Relaxed point defects in La4Ti9Si4O30 (C2/m)

Each is one defect in a periodic cell, named by the atoms that it adds and removes. Nearby atoms may have rearranged, and its site needn't be the most stable one. Unless it was free, the lattice is the bulk crystal's, which may come from another functional.

One O vacancy (La16O119Si16Ti36), relaxed in r2SCAN:
187
Lattice="0 11.4814 0 13.6455 11.4814 -0.0022 5.4652 22.9628 -14.1499" pbc="T T T"
Ti 12.233 31.59 -14.126
Ti 12.233 37.299 -14.126
Ti 19.079 40.185 -14.148
Si 10.318 28.703 -13.639
Si 17.145 37.281 -13.63
Si 17.145 43.088 -13.63
Si 10.027 34.444 -13.475
O 7.868 25.85 -13.155
O 11.169 27.382 -13.182
O 11.169 30.025 -13.182
O 7.868 31.557 -13.155
O 18.021 32.926 -13.179
O 18.021 35.963 -13.179
O 17.964 38.624 -13.173
O 17.964 41.746 -13.173
O 10.972 33.123 -13.1
O 14.622 34.444 -13.093
O 10.972 35.765 -13.1
O 14.683 40.185 -13.126
O 6.636 22.963 -12.605
O 9.071 28.703 -12.585
O 15.87 31.676 -12.616
O 15.87 37.213 -12.616
O 6.403 28.703 -12.473
O 13.206 31.608 -12.445
O 13.206 37.281 -12.445
Si 8.086 22.963 -11.844
Si 7.76 28.703 -11.623
Si 14.593 31.603 -11.623
Si 14.593 37.285 -11.623
La 6.012 20.175 -11.479
La 6.012 25.75 -11.479
La 9.829 25.93 -11.512
La 9.829 31.477 -11.512
La 12.706 34.444 -11.479
La 16.569 34.444 -11.513
La 16.667 40.185 -11.541
La 12.815 28.703 -11.441
O 8.068 21.628 -10.872
O 8.068 24.298 -10.872
O 14.722 27.182 -10.776
O 7.858 27.339 -10.754
O 7.858 30.068 -10.754
O 14.722 30.225 -10.776
O 14.661 32.955 -10.732
O 14.661 35.933 -10.732
O 4.456 18.707 -10.147
O 4.447 21.555 -10.116
O 4.447 24.37 -10.116
O 11.291 24.437 -10.113
O 4.456 27.219 -10.147
O 11.29 27.31 -10.075
O 11.29 30.097 -10.075
O 11.291 32.97 -10.113
O 6.529 20.136 -9.02
O 9.256 20.07 -8.964
O 6.529 25.79 -9.02
O 9.256 25.855 -8.964
O 13.359 28.703 -8.976
O 16.097 28.703 -8.981
O 16.028 34.444 -8.969
O 13.281 22.963 -8.925
Ti 4.686 17.222 -8.765
O 6.528 17.222 -8.754
Ti 4.783 22.963 -8.785
O 6.593 22.963 -8.849
Ti 4.201 20.062 -8.747
Ti 7.944 21.451 -8.667
O 9.246 22.963 -8.694
Ti 11.1 22.963 -8.699
Ti 7.944 24.475 -8.667
Ti 11.546 25.798 -8.742
O 13.369 25.847 -8.748
O 16.029 25.816 -8.717
Ti 4.201 25.864 -8.747
O 9.183 28.703 -8.714
Ti 10.99 28.703 -8.704
Ti 11.546 31.609 -8.742
O 13.369 31.56 -8.748
O 16.029 31.591 -8.717
Ti 7.846 18.754 -8.624
Ti 14.682 24.303 -8.615
Ti 7.846 27.172 -8.624
Ti 14.715 27.358 -8.637
Ti 14.715 30.049 -8.637
Ti 14.682 33.104 -8.615
O 4.494 21.561 -7.472
O 4.494 24.365 -7.472
O 4.462 15.776 -7.435
O 4.462 18.668 -7.435
O 11.291 21.481 -7.396
O 11.291 24.444 -7.396
O 11.278 27.267 -7.438
O 11.278 30.14 -7.438
O 7.837 21.496 -6.752
O 7.837 24.43 -6.752
O 7.837 15.774 -6.705
O 7.837 18.67 -6.705
O 14.65 21.549 -6.696
O 14.65 24.376 -6.696
O 14.68 27.273 -6.731
O 14.68 30.134 -6.731
Ti 4.435 12.82 -5.551
Ti 4.435 21.624 -5.551
Ti 4.437 15.879 -5.526
O 9.917 17.222 -5.452
Ti 4.437 18.565 -5.526
Ti 11.254 18.748 -5.519
Ti 11.214 21.434 -5.494
Ti 11.214 24.491 -5.494
Ti 11.254 27.178 -5.519
O 3.108 14.342 -5.446
O 5.767 14.344 -5.394
Ti 7.593 14.307 -5.398
Ti 8.106 17.222 -5.434
O 3.108 20.102 -5.446
O 5.767 20.1 -5.394
Ti 7.593 20.137 -5.398
Ti 14.934 20.059 -5.423
Ti 8.053 22.963 -5.424
O 9.897 22.963 -5.429
O 12.56 22.963 -5.367
Ti 14.368 22.963 -5.394
Ti 14.934 25.866 -5.423
O 12.588 28.703 -5.373
Ti 14.43 28.703 -5.393
O 3.084 11.481 -5.207
O 3.061 17.222 -5.193
O 5.81 17.222 -5.204
O 9.864 20.089 -5.179
O 12.612 20.094 -5.167
O 5.819 22.963 -5.186
O 9.864 25.837 -5.179
O 12.612 25.832 -5.167
O 7.853 15.811 -4.052
O 7.853 18.633 -4.052
O 14.667 21.541 -4.062
O 14.667 24.385 -4.062
O 7.826 12.933 -3.999
O 14.694 18.69 -4.015
O 7.826 21.511 -3.999
O 14.694 27.236 -4.015
O 4.406 9.99 -3.389
O 4.406 12.972 -3.389
O 4.442 15.721 -3.414
O 11.21 15.852 -3.397
O 11.21 18.592 -3.397
O 4.442 18.723 -3.414
O 11.199 21.598 -3.377
O 11.199 24.328 -3.377
La 6.333 17.222 -2.701
La 13.14 20.102 -2.688
La 13.14 25.824 -2.688
La 2.485 5.741 -2.611
La 2.466 11.481 -2.62
La 6.299 11.481 -2.639
La 9.291 14.36 -2.605
La 9.291 20.084 -2.605
Si 4.49 8.61 -2.544
Si 4.49 14.353 -2.544
Si 11.294 17.222 -2.533
Si 11.306 22.963 -2.504
O 5.838 8.643 -1.669
O 5.838 14.32 -1.669
O 12.65 17.222 -1.68
O 12.697 22.963 -1.702
O 3.181 8.537 -1.602
O 3.181 14.426 -1.602
O 9.989 17.222 -1.573
O 10.036 11.481 -1.499
O 1.09 4.222 -0.956
O 4.44 5.741 -1.025
O 1.09 7.26 -0.956
O 1.111 9.912 -0.994
O 1.111 13.051 -0.994
O 11.266 14.33 -1.019
O 11.266 20.115 -1.019
O 7.909 10.158 -0.936
O 4.223 11.481 -0.903
O 7.909 12.804 -0.936
O 7.913 15.884 -0.938
O 7.913 18.56 -0.938
Si 1.956 2.896 -0.532
Si 1.956 8.585 -0.532
Si 8.764 11.481 -0.484
Si 8.761 17.222 -0.501
Ti 0.035 11.481 -0.007
